Relaxed crystal structures

Sc4RuIr3 (Im-3m), relaxed in r2SCAN:
{"group": "Im-3m", "cell": {"a": 6.409}, "sites": [["Sc", "8c", 0.25, 0.25, 0.25], ["Ru", "2a", 0, 0, 0], ["Ir", "6b", 0, 0.5, 0.5]]}

Sc8OsIr7 (Pm-3m), relaxed in r2SCAN:
{"group": "Pm-3m", "cell": {"a": 6.418}, "sites": [["Sc", "8g", 0.2487, 0.2487, 0.2487], ["Os", "1a", 0, 0, 0], ["Ir", "1b", 0.5, 0.5, 0.5], ["Ir", "3c", 0, 0.5, 0.5], ["Ir", "3d", 0.5, 0, 0]]}
